Relaxed structures: Sr2AlNbO6

In Sr2AlNbO6, one Al atom in 4 was replaced by Mo, Ru or Ir. All runs used one cell of 40 atoms, in which the atoms and the lattice relaxed.

Sr2AlNbO6 (Fm-3m), relaxed in r2SCAN+D3(BJ)-ATM:
{"group": "Fm-3m", "cell": {"a": 7.771}, "sites": [["Al", "4a", 0, 0, 0], ["Nb", "4b", 0, 0, 0.5], ["O", "24e", 0, 0, 0.2454], ["Sr", "8c", 0.25, 0.25, 0.25]]}

Mo substituting for Al in Sr2AlNbO6 (Fm-3m), 1 in 4, spin-polarized, relaxed in r2SCAN:
{"group": "R-3", "cell": {"a": 11.12, "c": 13.586}, "sites": [["Al", "9d", 0, 0.5, 0.5], ["Mo", "3b", 0, 0, 0.5], ["Nb", "3a", 0, 0, 0], ["Nb", "9e", 0, 0.5, 0], ["O", "18f", 0.0019, 0.739, 0.2429], ["O", "18f", 0.0084, 0.7664, 0.7467], ["O", "18f", 0.0632, 0.8938, 0.415], ["O", "18f", 0.0803, 0.1688, 0.9157], ["Sr", "6c", 0, 0, 0.2485], ["Sr", "18f", 0.0061, 0.5029, 0.7494]]}

Mo substituting for Al in Sr2AlNbO6 (Fm-3m), 1 in 4, spin-polarized, relaxed in PBEsol:
{"group": "R-3", "cell": {"a": 11.076, "c": 13.525}, "sites": [["Al", "9d", 0, 0.5, 0.5], ["Mo", "3b", 0, 0, 0.5], ["Nb", "3a", 0, 0, 0], ["Nb", "9e", 0, 0.5, 0], ["O", "18f", 0.0019, 0.7375, 0.243], ["O", "18f", 0.0082, 0.7678, 0.7468], ["O", "18f", 0.0617, 0.8936, 0.4157], ["O", "18f", 0.0788, 0.1689, 0.9157], ["Sr", "6c", 0, 0, 0.2487], ["Sr", "18f", 0.0063, 0.5028, 0.7495]]}

Mo substituting for Al in Sr2AlNbO6 (Fm-3m), 1 in 4, spin-polarized, relaxed in r2SCAN+D3(BJ)-ATM:
{"group": "R-3", "cell": {"a": 11.097, "c": 13.556}, "sites": [["Al", "9d", 0, 0.5, 0.5], ["Mo", "3b", 0, 0, 0.5], ["Nb", "3a", 0, 0, 0], ["Nb", "9e", 0, 0.5, 0], ["O", "18f", 0.0019, 0.7389, 0.2428], ["O", "18f", 0.0085, 0.7666, 0.7467], ["O", "18f", 0.0629, 0.8935, 0.4151], ["O", "18f", 0.0803, 0.1689, 0.9157], ["Sr", "6c", 0, 0, 0.2486], ["Sr", "18f", 0.0062, 0.5029, 0.7495]]}

Ru substituting for Al in Sr2AlNbO6 (Fm-3m), 1 in 4, spin-polarized, relaxed in r2SCAN:
{"group": "Pm-3m", "cell": {"a": 7.834}, "sites": [["Al", "3c", 0, 0.5, 0.5], ["Nb", "1b", 0.5, 0.5, 0.5], ["Nb", "3d", 0, 0, 0.5], ["O", "6e", 0, 0, 0.2523], ["O", "6f", 0.2465, 0.5, 0.5], ["O", "12h", 0, 0.2554, 0.5], ["Ru", "1a", 0, 0, 0], ["Sr", "8g", 0.2519, 0.2519, 0.2519]]}

Ru substituting for Al in Sr2AlNbO6 (Fm-3m), 1 in 4, spin-polarized, relaxed in PBEsol:
{"group": "Pm-3m", "cell": {"a": 7.805}, "sites": [["Al", "3c", 0, 0.5, 0.5], ["Nb", "1b", 0.5, 0.5, 0.5], ["Nb", "3d", 0, 0, 0.5], ["O", "6e", 0, 0, 0.2514], ["O", "6f", 0.2465, 0.5, 0.5], ["O", "12h", 0, 0.2553, 0.5], ["Ru", "1a", 0, 0, 0], ["Sr", "8g", 0.2518, 0.2518, 0.2518]]}

Ru substituting for Al in Sr2AlNbO6 (Fm-3m), 1 in 4, spin-polarized, relaxed in r2SCAN+D3(BJ)-ATM:
{"group": "Pm-3m", "cell": {"a": 7.818}, "sites": [["Al", "3c", 0, 0.5, 0.5], ["Nb", "1b", 0.5, 0.5, 0.5], ["Nb", "3d", 0, 0, 0.5], ["O", "6e", 0, 0, 0.2522], ["O", "6f", 0.2463, 0.5, 0.5], ["O", "12h", 0, 0.2555, 0.5], ["Ru", "1a", 0, 0, 0], ["Sr", "8g", 0.2519, 0.2519, 0.2519]]}

Ir substituting for Al in Sr2AlNbO6 (Fm-3m), 1 in 4, relaxed in r2SCAN:
40
Lattice="-0.0038 -7.8358 0.0052 0.004 -0.0052 7.8366 -7.8315 -0.0038 -0.004" pbc="T T T"
O -2.003 -4.035 0.038
O -3.801 -1.999 0.021
O -7.709 -5.851 0.086
O -5.848 -0.127 0.116
O -3.957 -3.944 1.929
O -3.807 -7.81 1.999
Sr -5.855 -5.862 1.976
Sr -1.971 -5.869 1.968
O -7.797 -3.836 1.995
Sr -5.859 -1.982 1.981
Sr -1.978 -1.985 1.974
O -0.124 -0.09 1.983
O -5.837 -7.8 3.803
O -0.045 -5.836 3.834
Al -3.92 -7.838 3.918
Nb -0.004 -7.836 3.92
O -3.88 -5.907 3.942
Nb -3.918 -3.92 3.915
O -1.933 -3.88 3.88
Al -0.002 -3.918 3.917
O -3.956 -1.934 3.888
O -5.903 -3.961 3.951
O -7.791 -2.004 3.997
O -1.999 -0.041 4.028
O -7.712 -7.75 5.847
Sr -1.977 -5.859 5.85
O -0.039 -4.004 5.835
O -4.029 -0.031 5.831
Sr -5.858 -5.856 5.857
O -3.879 -3.897 5.902
Sr -5.865 -1.972 5.863
Sr -1.981 -1.979 5.855
O -1.988 -7.714 7.715
O -0.127 -1.99 7.745
Nb -3.918 -7.841 7.836
Ir -0.002 -7.839 7.838
O -4.035 -5.841 7.81
Al -3.916 -3.923 7.834
Nb 0 -3.921 7.836
O -5.833 -3.806 7.793

Ir substituting for Al in Sr2AlNbO6 (Fm-3m), 1 in 4, relaxed in PBEsol:
40
Lattice="-0.0057 -7.806 0.0086 0.0063 -0.0086 7.8084 -7.7991 -0.0057 -0.0063" pbc="T T T"
O -3.759 -1.992 0.03
O -7.652 -5.837 0.095
O -1.995 -4.047 0.06
O -5.83 -0.153 0.133
O -3.962 -3.94 1.922
O -3.771 -7.772 1.993
Sr -1.962 -5.85 1.961
Sr -5.83 -5.841 1.971
O -7.744 -3.814 1.987
Sr -5.835 -1.98 1.977
Sr -1.972 -1.981 1.968
O -0.142 -0.101 1.97
O -5.814 -7.747 3.77
O -0.072 -5.816 3.812
O -1.924 -3.84 3.847
Al -3.904 -7.811 3.906
Nb -0.005 -7.808 3.909
O -3.838 -5.887 3.94
Nb -3.902 -3.908 3.902
Al -0.002 -3.905 3.905
O -3.965 -1.929 3.864
O -5.879 -3.976 3.957
O -7.731 -2 3.992
O -1.989 -0.07 4.034
O -7.662 -7.715 5.834
Sr -5.831 -5.835 5.836
Sr -1.968 -5.836 5.826
O -0.06 -4.002 5.817
Sr -5.842 -1.966 5.843
Sr -1.973 -1.975 5.833
O -4.032 -0.045 5.81
O -3.841 -3.876 5.881
O -1.973 -7.663 7.671
O -5.808 -3.769 7.744
O -0.151 -1.979 7.709
Nb -3.901 -7.815 7.81
Ir -0.002 -7.813 7.813
O -4.045 -5.824 7.774
Al -3.898 -3.912 7.806
Nb 0.001 -3.91 7.809

Ir substituting for Al in Sr2AlNbO6 (Fm-3m), 1 in 4, relaxed in r2SCAN+D3(BJ)-ATM:
40
Lattice="-0.0043 -7.8194 0.0055 0.0044 -0.0055 7.8202 -7.8154 -0.0043 -0.0044" pbc="T T T"
O -2 -4.027 0.038
O -3.792 -1.996 0.022
O -7.693 -5.84 0.091
O -5.837 -0.128 0.117
O -3.95 -3.937 1.924
O -3.798 -7.792 1.996
Sr -1.967 -5.857 1.963
Sr -5.842 -5.85 1.972
O -7.781 -3.824 1.992
Sr -5.847 -1.978 1.977
Sr -1.975 -1.982 1.97
O -0.125 -0.095 1.979
O -5.824 -7.784 3.793
O -0.045 -5.823 3.821
Al -3.912 -7.822 3.91
Nb -0.004 -7.82 3.912
O -3.872 -5.896 3.936
O -5.892 -3.953 3.943
Nb -3.91 -3.913 3.907
O -1.928 -3.872 3.871
Al -0.002 -3.91 3.909
O -3.948 -1.929 3.879
O -7.775 -2.002 3.993
O -1.996 -0.041 4.021
O -7.695 -7.73 5.836
Sr -5.845 -5.843 5.845
Sr -1.973 -5.847 5.837
O -0.039 -4.001 5.822
Sr -1.978 -1.975 5.843
O -4.022 -0.033 5.818
O -3.87 -3.888 5.891
Sr -5.853 -1.968 5.851
O -1.983 -7.697 7.698
O -0.127 -1.985 7.724
Nb -3.91 -7.825 7.82
Ir -0.002 -7.823 7.822
O -4.028 -5.829 7.792
Al -3.908 -3.915 7.817
Nb 0 -3.913 7.819
O -5.82 -3.798 7.776
